Relaxed structures from a DFT study of the etch step (*O)3Si(CH3) + HF(g) + NH3(g) → (*O)2SiF(CH3) + *OH + NH3(g) (HF breaking the Si-O back bond, with NH3 as the proton's relay) on amorphous SiO2 with 4.1 Si-CH3 per nm²

They can include metastable forms, forms that only their symmetry keeps from distorting, and reference structures, such as a clean host or a free molecule. Many lattices were held, and may come from another functional. Learned potentials proposed many of the starting structures, and made any amorphous part.

A slab (6 C, 1 F, 25 H, 54 O and 29 Si atoms), relaxed in r2SCAN+rVV10 with the first 34 atoms held:
115
Lattice="12.0481 0 0 -0.1842 12.0409 0 0 0 25" pbc="T T F"
H 6.495 8.504 6
H 1.397 2.37 6.221
H 5.891 4.253 6.189
H 11.44 11.547 6.235
O 0.269 11.591 6.618
O 0.771 2.226 6.933
O 8.161 3.645 7.092
H 10.633 4.226 7.212
Si 6.606 3.958 7.436
Si 6.571 8.685 7.449
Si 0.771 0.764 7.654
O 7.192 10.182 7.744
H 2.94 4.14 7.884
Si 9.444 3.98 8.027
O 5.941 2.668 8.148
O 7.549 7.546 8.092
O 5.076 8.57 8.086
O 2.237 0.405 8.21
O 6.488 5.182 8.481
O 9.145 0.083 8.704
O 11.695 0.874 8.784
O 9.067 5.368 8.81
O 3.884 10.753 8.875
O 9.703 2.679 8.951
Si 7.654 6.183 8.968
Si 7.948 10.878 9.001
Si 3.326 0.06 9.347
Si 10.2 1.178 9.301
Si 4.285 9.267 9.312
O 8.806 9.659 9.647
O 2.968 8.441 9.835
O 6.863 11.426 10.101
O 5.329 9.28 10.562
O 2.308 11.819 10.685
Si 2.948 4.286 9.352
O 2.995 5.881 9.514
Si 5.34 2.516 9.643
O 4.481 1.146 9.66
O 4.308 3.697 10.005
O 1.7 3.627 10.183
O 7.343 6.457 10.53
Si 2.862 7.035 10.609
O 6.576 2.648 10.678
O 10.272 1.062 10.902
Si 9.249 9.497 11.204
O 1.44 6.808 11.356
O 10.775 9.936 11.419
O 4.146 7.066 11.613
Si 1.247 3.302 11.717
O 9.027 8.002 11.742
Si 7.14 11.511 11.707
O 11.684 3.134 11.767
O 9.001 3.146 11.908
Si 5.009 8.42 11.937
Si 10.361 2.223 12.035
Si 7.51 2.49 11.988
Si 7.716 7.077 11.975
Si 2.011 0.307 12.117
O 7.837 0.925 12.134
O 8.304 10.471 12.08
O 2.002 1.937 12.218
O 0.315 11.852 12.282
O 6.447 7.966 12.52
O 1.668 4.561 12.686
Si 11.6 10.488 12.69
O 5.921 11.244 12.742
Si 1.199 6.127 12.814
O 4.076 9.291 12.934
O 0.628 9.325 13.031
O 8.068 5.962 13.067
O 2.755 11.654 13.249
O 6.688 2.982 13.294
O 11.738 6.183 13.406
O 10.459 1.531 13.474
O 2.02 7.126 13.828
H 3.767 2 13.859
O 10.66 10.944 13.929
Si 3.439 10.364 13.973
Si 1.279 8.525 14.289
H 10.233 4.065 14.362
Si 6.076 11.315 14.395
Si 10.727 0.403 14.626
H 8.669 3.309 14.567
H 3.962 3.563 14.647
Si 8.526 5.795 14.642
Si 6.057 2.338 14.653
C 4.241 2.506 14.699
H 8.308 10.27 14.708
O 6.616 0.812 14.829
H 6.967 9.126 14.76
H 1.086 0.906 14.916
C 9.286 4.131 14.904
O 2.374 9.548 14.901
O 4.585 10.954 14.94
Si 11.336 6.659 14.952
O 9.736 6.88 14.968
C 7.289 10.125 15.066
H 6.152 5.832 15.291
O 0.059 8.089 15.257
H 8.597 0.631 15.379
C 0.214 0.79 15.565
H 3.836 2.084 15.623
O 9.493 0.43 15.674
C 7.087 6.189 15.731
F 6.666 3.127 15.89
H 11.804 4.421 15.948
H 7.001 7.267 15.886
H 9.487 3.975 15.968
H 0.084 1.72 16.125
C -0.058 5.465 16.199
H 7.299 10.169 16.158
H 1.024 5.606 16.287
H 0.252 12.036 16.284
H 7.193 5.714 16.71
H 11.556 5.662 17.184

A slab (6 C, 1 F, 25 H, 54 O and 29 Si atoms), relaxed in r2SCAN+rVV10 with the first 34 atoms held:
115
Lattice="12.0481 0 0 -0.1842 12.0409 0 0 0 25" pbc="T T F"
H 6.495 8.504 6
H 1.397 2.37 6.221
H 5.891 4.253 6.189
H 11.44 11.547 6.235
O 0.269 11.591 6.618
O 0.771 2.226 6.933
O 8.161 3.645 7.092
H 10.633 4.226 7.212
Si 6.606 3.958 7.436
Si 6.571 8.685 7.449
Si 0.771 0.764 7.654
O 7.192 10.182 7.744
H 2.94 4.14 7.884
Si 9.444 3.98 8.027
O 5.941 2.668 8.148
O 7.549 7.546 8.092
O 5.076 8.57 8.086
O 2.237 0.405 8.21
O 6.488 5.182 8.481
O 9.145 0.083 8.704
O 11.695 0.874 8.784
O 9.067 5.368 8.81
O 3.884 10.753 8.875
O 9.703 2.679 8.951
Si 7.654 6.183 8.968
Si 7.948 10.878 9.001
Si 3.326 0.06 9.347
Si 10.2 1.178 9.301
Si 4.285 9.267 9.312
O 8.806 9.659 9.647
O 2.968 8.441 9.835
O 6.863 11.426 10.101
O 5.329 9.28 10.562
O 2.308 11.819 10.685
Si 2.948 4.286 9.352
O 2.995 5.88 9.514
Si 5.341 2.516 9.643
O 4.482 1.146 9.66
O 4.309 3.697 10.005
O 1.7 3.624 10.181
O 7.344 6.457 10.531
Si 2.862 7.035 10.608
O 6.577 2.649 10.679
O 10.272 1.062 10.903
Si 9.249 9.497 11.204
O 1.44 6.809 11.355
O 10.776 9.935 11.417
O 4.147 7.065 11.611
Si 1.249 3.301 11.716
O 9.027 8.003 11.744
Si 7.14 11.512 11.707
O 11.685 3.133 11.769
O 9.003 3.146 11.91
Si 5.009 8.418 11.936
Si 10.363 2.222 12.036
Si 7.511 2.492 11.988
Si 7.717 7.076 11.977
Si 2.011 0.305 12.118
O 7.836 0.926 12.134
O 8.305 10.473 12.079
O 2.002 1.935 12.217
O 0.315 11.849 12.284
O 6.447 7.965 12.52
O 1.673 4.561 12.681
Si 11.599 10.485 12.689
O 5.92 11.244 12.74
Si 1.201 6.125 12.811
O 4.078 9.288 12.935
O 0.626 9.323 13.033
O 8.071 5.962 13.068
O 2.755 11.652 13.25
O 6.69 2.985 13.294
O 11.739 6.181 13.404
O 10.464 1.529 13.476
H 3.77 2.005 13.84
O 2.022 7.124 13.826
O 10.654 10.938 13.926
Si 3.44 10.362 13.972
Si 1.28 8.522 14.288
H 10.23 4.058 14.361
Si 6.075 11.317 14.392
Si 10.724 0.397 14.626
Si 6.053 2.339 14.65
H 8.665 3.305 14.575
H 3.957 3.563 14.636
Si 8.529 5.793 14.643
C 4.238 2.507 14.686
H 6.978 9.132 14.739
H 8.311 10.283 14.704
O 6.612 0.813 14.827
C 9.286 4.128 14.907
O 2.375 9.545 14.9
O 4.586 10.951 14.939
H 1.103 0.778 14.95
Si 11.343 6.653 14.953
O 9.742 6.873 14.973
C 7.292 10.129 15.058
O 0.062 8.085 15.258
H 8.593 0.633 15.376
H 6.194 5.658 15.414
C 0.21 0.759 15.58
H 3.826 2.08 15.604
O 9.488 0.428 15.672
C 7.092 6.193 15.731
H 6.875 7.263 15.713
F 6.659 3.124 15.891
H 11.812 4.414 15.948
H 9.492 3.973 15.971
H 0.124 1.73 16.077
C -0.038 5.457 16.193
H 7.299 10.161 16.151
H 1.046 5.593 16.261
H 0.363 0 16.353
H 7.3 5.91 16.767
H 11.594 5.661 17.184

A slab (6 C, 1 F, 25 H, 54 O and 29 Si atoms), relaxed in r2SCAN+rVV10 with the first 34 atoms held:
115
Lattice="12.0481 0 0 -0.1842 12.0409 0 0 0 25" pbc="T T F"
H 6.495 8.504 6
H 1.397 2.37 6.221
H 5.891 4.253 6.189
H 11.44 11.547 6.235
O 0.269 11.591 6.618
O 0.771 2.226 6.933
O 8.161 3.645 7.092
H 10.633 4.226 7.212
Si 6.606 3.958 7.436
Si 6.571 8.685 7.449
Si 0.771 0.764 7.654
O 7.192 10.182 7.744
H 2.94 4.14 7.884
Si 9.444 3.98 8.027
O 5.941 2.668 8.148
O 7.549 7.546 8.092
O 5.076 8.57 8.086
O 2.237 0.405 8.21
O 6.488 5.182 8.481
O 9.145 0.083 8.704
O 11.695 0.874 8.784
O 9.067 5.368 8.81
O 3.884 10.753 8.875
O 9.703 2.679 8.951
Si 7.654 6.183 8.968
Si 7.948 10.878 9.001
Si 3.326 0.06 9.347
Si 10.2 1.178 9.301
Si 4.285 9.267 9.312
O 8.806 9.659 9.647
O 2.968 8.441 9.835
O 6.863 11.426 10.101
O 5.329 9.28 10.562
O 2.308 11.819 10.685
Si 2.933 4.274 9.354
O 2.961 5.871 9.504
Si 5.334 2.52 9.631
O 4.478 1.15 9.66
O 4.3 3.699 10.011
O 1.696 3.598 10.193
O 7.377 6.466 10.533
O 6.605 2.683 10.606
Si 2.853 7.029 10.598
O 10.256 1.028 10.901
Si 9.287 9.55 11.198
O 1.441 6.807 11.363
O 10.835 9.93 11.394
O 4.153 7.038 11.583
Si 1.267 3.268 11.736
Si 7.158 11.551 11.719
O 11.71 3.054 11.814
O 9.013 8.076 11.777
O 9.031 3.123 11.889
Si 5 8.402 11.917
Si 10.359 2.174 12.046
Si 7.493 2.574 11.954
Si 7.735 7.103 11.973
O 8.429 10.618 12.05
Si 2.067 0.299 12.144
O 7.69 0.999 12.187
O 2.061 1.93 12.246
O 0.367 11.844 12.33
O 6.432 7.942 12.499
O 1.668 4.549 12.683
Si 11.652 10.463 12.68
Si 1.202 6.113 12.814
O 6.023 11.103 12.789
H 5.921 3.807 12.947
O 4.051 9.248 12.913
O 0.669 9.292 13.012
O 8.095 5.995 13.065
O 6.695 3.283 13.169
O 2.824 11.64 13.262
O 11.738 6.181 13.4
O 10.401 1.451 13.478
O 2.03 7.095 13.84
O 10.706 10.88 13.935
Si 3.474 10.329 13.979
H 10.256 4.02 14.2
Si 1.3 8.504 14.288
Si 6.198 11.001 14.434
H 8.67 3.303 14.536
H 6.932 8.669 14.537
Si 10.751 0.337 14.612
Si 8.566 5.751 14.623
H 8.311 9.756 14.7
C 9.354 4.099 14.811
H 1.084 0.978 14.876
O 2.386 9.533 14.904
Si 11.345 6.651 14.951
O 9.743 6.865 14.99
C 7.264 9.606 14.976
O 4.661 10.811 14.951
O 6.948 0.338 15.081
O 0.067 8.084 15.25
C 0.227 0.806 15.531
H 6.451 6.766 15.475
O 9.524 0.287 15.669
H 6.532 5.017 15.73
C 7.114 5.944 15.751
H 9.629 3.94 15.857
H 11.888 4.408 15.877
H 0.05 1.727 16.095
H 7.208 9.501 16.063
H 0.502 0.026 16.247
Si 8.052 0.62 16.24
C -0.028 5.448 16.18
H 1.043 5.633 16.305
F 7.939 2.172 16.568
H 7.445 6.103 16.781
H 11.547 5.58 17.157
H 7.898 10.734 17.783
C 7.572 11.774 17.822
H 6.513 11.795 18.09
H 8.313 0.225 18.624
